Relaxed surfaces of BaCuN (P42/mmc)

Miller indices refer to the conventional cell with roughly a = 3.8 Å, c = 8.3 Å. A slab's termination, or an adsorbate's site, needn't be the most stable one. Unless it was free, the lattice is the bulk crystal's, which may come from another functional.

A (100) slab (16 Ba, 16 Cu and 16 N atoms), relaxed in r2SCAN+rVV10:
48
Lattice="7.5155 0 0 0 8.1683 0 0 0 30.831" pbc="T T F"
Ba 0.076 2.164 7.562
Ba 0.076 6.004 7.562
N 0.076 0 8.658
N 0.076 4.084 9.322
Cu 2.02 4.084 9.373
Cu 5.647 4.084 9.373
N 3.833 4.084 9.541
Cu 1.34 0 10.012
Cu 6.326 0 10.012
Ba 3.833 1.99 11.345
Ba 3.833 6.179 11.345
Ba 0.076 2.186 11.636
Ba 0.076 5.982 11.636
N 1.97 0 11.744
N 5.697 0 11.744
N 3.833 4.084 13.356
Cu 1.977 4.084 13.482
Cu 5.69 4.084 13.482
Cu 1.943 0 13.564
Cu 5.723 0 13.564
N 0.076 4.084 13.57
Ba 3.833 2.041 15.344
Ba 3.833 6.128 15.344
N 1.955 0 15.415
N 5.712 0 15.415
Ba 0.076 2.041 15.487
Ba 0.076 6.128 15.487
Cu 1.966 0 17.267
Cu 5.701 0 17.267
Cu 1.932 4.084 17.349
N 3.833 4.084 17.261
Cu 5.735 4.084 17.349
N 0.076 4.084 17.475
N 1.939 0 19.087
N 5.728 0 19.087
Ba 3.833 2.186 19.195
Ba 3.833 5.982 19.195
Ba 0.076 1.99 19.486
Ba 0.076 6.179 19.486
Cu 2.569 0 20.819
Cu 5.098 0 20.819
N 0.076 4.084 21.29
Cu 1.889 4.084 21.458
N 3.833 4.084 21.509
Cu 5.778 4.084 21.458
N 3.833 0 22.173
Ba 3.833 2.164 23.269
Ba 3.833 6.004 23.269

A (100) slab (16 Ba, 16 Cu and 16 N atoms), relaxed in r2SCAN+rVV10 with the first 24 atoms held:
48
Lattice="7.5155 0 0 0 8.1683 0 0 0 28.9521" pbc="T T F"
N 1.879 0 11.658
N 5.637 0 11.658
Ba 0 2.042 11.658
Ba 3.758 2.042 11.658
Ba 0 6.126 11.658
Ba 3.758 6.126 11.658
Cu 1.879 0 13.537
Cu 5.637 0 13.537
N 0 4.084 13.537
Cu 1.879 4.084 13.537
N 3.758 4.084 13.537
Cu 5.637 4.084 13.537
N 1.879 0 15.415
N 5.637 0 15.415
Ba 0 2.042 15.415
Ba 3.758 2.042 15.415
Ba 0 6.126 15.415
Ba 3.758 6.126 15.415
Cu 1.879 0 17.294
Cu 5.637 0 17.294
N 0 4.084 17.294
Cu 1.879 4.084 17.294
N 3.758 4.084 17.294
Cu 5.637 4.084 17.294
Ba 0 1.859 7.672
Ba 3.758 1.858 7.674
Ba 0 6.309 7.672
Ba 3.758 6.31 7.674
N 1.879 0 8.015
N 5.637 0 8.015
N 0 4.084 9.386
N 3.758 4.084 9.386
Cu 1.879 4.084 9.484
Cu 5.637 4.084 9.484
Cu 1.874 0 9.828
Cu 5.641 0 9.828
N 1.981 0.006 19.11
N 5.534 0.006 19.11
Ba 0 2.194 19.233
Ba 0 5.983 19.223
Ba 3.758 2.023 19.463
Ba 3.758 6.154 19.455
Cu 1.207 8.167 20.798
Cu 6.308 8.167 20.798
N 0 4.096 21.107
N 3.758 4.095 21.211
Cu 1.874 4.096 21.272
Cu 5.641 4.096 21.272

A (112) slab (10 Ba, 10 Cu and 10 N atoms), relaxed in r2SCAN+rVV10:
30
Lattice="5.3142 0 0 0 9.7448 0 0 0 26.9362" pbc="T T F"
Cu 2.803 7.473 7.696
Ba 3.015 0.982 8.755
Ba 0.042 5.47 8.778
N 3.749 7.854 9.151
N 4.518 3.033 9.318
Cu 0.442 2.158 10.221
Cu 2.568 6.991 10.201
Ba 0.124 8.754 11.046
N 1.799 1.298 11.155
Ba 2.882 3.859 11.234
N 1.226 6.209 11.169
Cu 2.949 0.548 12.322
Cu 0.1 5.467 12.38
N 4.208 9.508 13.406
Ba 0.267 2.237 13.468
N 4.208 4.711 13.53
Ba 2.749 7.109 13.468
Cu 2.949 3.926 14.614
Cu 0.1 8.751 14.556
Ba 2.882 0.615 15.703
N 1.799 3.176 15.781
N 1.226 8.01 15.767
Ba 0.124 5.465 15.89
Cu 0.442 2.316 16.715
Cu 2.568 7.227 16.735
N 4.518 1.441 17.618
N 3.749 6.365 17.785
Ba 3.015 3.492 18.182
Ba 0.042 8.749 18.158
Cu 2.803 6.745 19.24

A (101) slab (20 Ba, 20 Cu and 20 N atoms), relaxed in r2SCAN+rVV10 with the first 24 atoms held:
60
Lattice="7.5155 0 0 0 8.9912 0 0 0 32.0156" pbc="T T F"
N 0 1.355 13.021
Cu 1.879 1.355 13.021
N 3.758 1.355 13.021
Cu 5.637 1.355 13.021
N 1.879 5.85 13.021
N 5.637 5.85 13.021
Ba 0 7.705 13.874
Ba 3.758 7.705 13.874
Cu 1.879 5.065 14.728
Cu 5.637 5.065 14.728
Ba 0 2.425 15.581
Ba 3.758 2.425 15.581
N 1.879 4.28 16.435
N 5.637 4.28 16.435
N 0 8.775 16.435
Cu 1.879 8.775 16.435
N 3.758 8.775 16.435
Cu 5.637 8.775 16.435
Ba 0 6.135 17.288
Ba 3.758 6.135 17.288
Cu 1.879 3.494 18.141
Cu 5.637 3.494 18.141
Ba 0 0.854 18.995
Ba 3.758 0.854 18.995
Cu 1.183 8.104 8.112
Cu 6.333 8.104 8.112
Ba 3.758 5.841 8.457
Ba 0 5.477 8.657
Cu 1.901 3.084 9.487
Cu 5.615 3.084 9.487
N 3.758 3.273 9.505
N 0 3.101 9.636
N 1.969 7.331 9.647
N 5.547 7.331 9.647
Ba 3.758 0.387 10.157
Ba 0 0.507 10.457
Cu 1.867 6.634 11.332
Cu 5.649 6.634 11.332
Ba 3.758 4.032 12.091
Ba 0 4.035 12.165
N 1.878 2.72 19.775
N 5.637 2.72 19.775
N 0 7.188 20.019
Cu 1.879 7.184 19.957
N 3.758 7.188 20.019
Cu 5.637 7.184 19.957
Ba 0 4.487 20.798
Ba 3.758 4.487 20.798
Cu 1.879 1.854 21.426
Cu 5.636 1.854 21.426
Ba 0 8.027 22.657
Ba 3.758 8.027 22.657
N 1.879 1.051 23.044
N 5.637 1.051 23.044
N 0 5.092 23.441
N 3.758 5.092 23.441
Cu 1.879 5.204 23.538
Cu 5.637 5.204 23.538
Ba 0 2.477 24.172
Ba 3.758 2.477 24.172

A (104) slab (24 Ba, 24 Cu and 24 N atoms), relaxed in r2SCAN+rVV10:
72
Lattice="7.5155 0 0 0 17.107 0 0 0 26.5655" pbc="T T F"
Ba 7.264 10.183 7.892
Ba 0.063 1.594 7.953
Cu 1.983 3.958 8.809
Cu 5.644 3.954 8.813
N 0.057 3.881 8.93
N 3.813 4.115 8.972
N 2.028 9.88 9.076
Cu 3.91 9.95 9.202
Cu 2.062 11.754 9.226
Ba 3.809 6.604 9.592
Ba 0.057 6.43 9.68
Ba 0.005 14.811 9.717
Ba 3.879 14.828 9.669
N 5.667 10.3 9.791
N 1.948 13.332 10.095
N 0.058 0.432 10.289
Cu 1.959 0.343 10.4
Cu 5.664 0.384 10.414
N 3.808 0.22 10.603
Cu 1.926 8.781 10.554
Cu 5.702 8.749 10.743
Ba 3.802 2.953 11.356
Ba 0.06 3.018 11.516
N 5.67 7.043 11.501
N 1.935 7.162 11.49
Ba 0.014 11.478 11.512
Ba 3.874 11.564 11.727
Cu 1.935 14.095 12.094
Cu 5.675 14.177 12.334
N 0.006 14.251 12.325
Cu 5.687 5.469 12.415
Cu 1.925 5.564 12.399
N 3.834 14.159 12.486
Ba 0.058 16.831 13.181
Ba 3.792 16.782 13.235
N 5.688 3.848 13.293
N 1.931 3.952 13.272
Ba 0.034 8.125 13.331
Ba 3.815 8.077 13.384
N 0.076 10.748 14.08
Cu 5.683 2.236 14.167
Cu 1.93 2.331 14.151
Cu 1.917 10.73 14.232
N 3.764 10.656 14.241
Cu 5.693 10.812 14.471
Ba 0.117 13.343 14.838
Ba 3.818 4.782 15.049
N 5.692 0.639 15.076
N 1.912 0.757 15.065
Ba 3.772 13.429 15.054
Ba 0.044 4.848 15.21
Cu 1.945 16.158 15.823
N 0.05 7.581 15.962
Cu 5.684 16.126 16.011
Cu 1.906 7.417 16.152
Cu 5.717 7.458 16.166
N 3.816 7.368 16.276
N 5.705 11.575 16.471
Ba 3.763 10.097 16.848
N 1.909 14.608 16.775
Ba 3.815 1.37 16.885
Ba 0.121 10.079 16.897
Ba 0.051 1.197 16.974
Cu 5.82 13.154 17.339
Cu 0.153 14.958 17.363
N 5.786 15.028 17.49
N 0.055 3.686 17.594
N 3.815 3.919 17.635
Cu 1.887 3.846 17.753
Cu 5.741 3.842 17.756
Ba 3.821 6.207 18.613
Ba 3.506 14.724 18.673
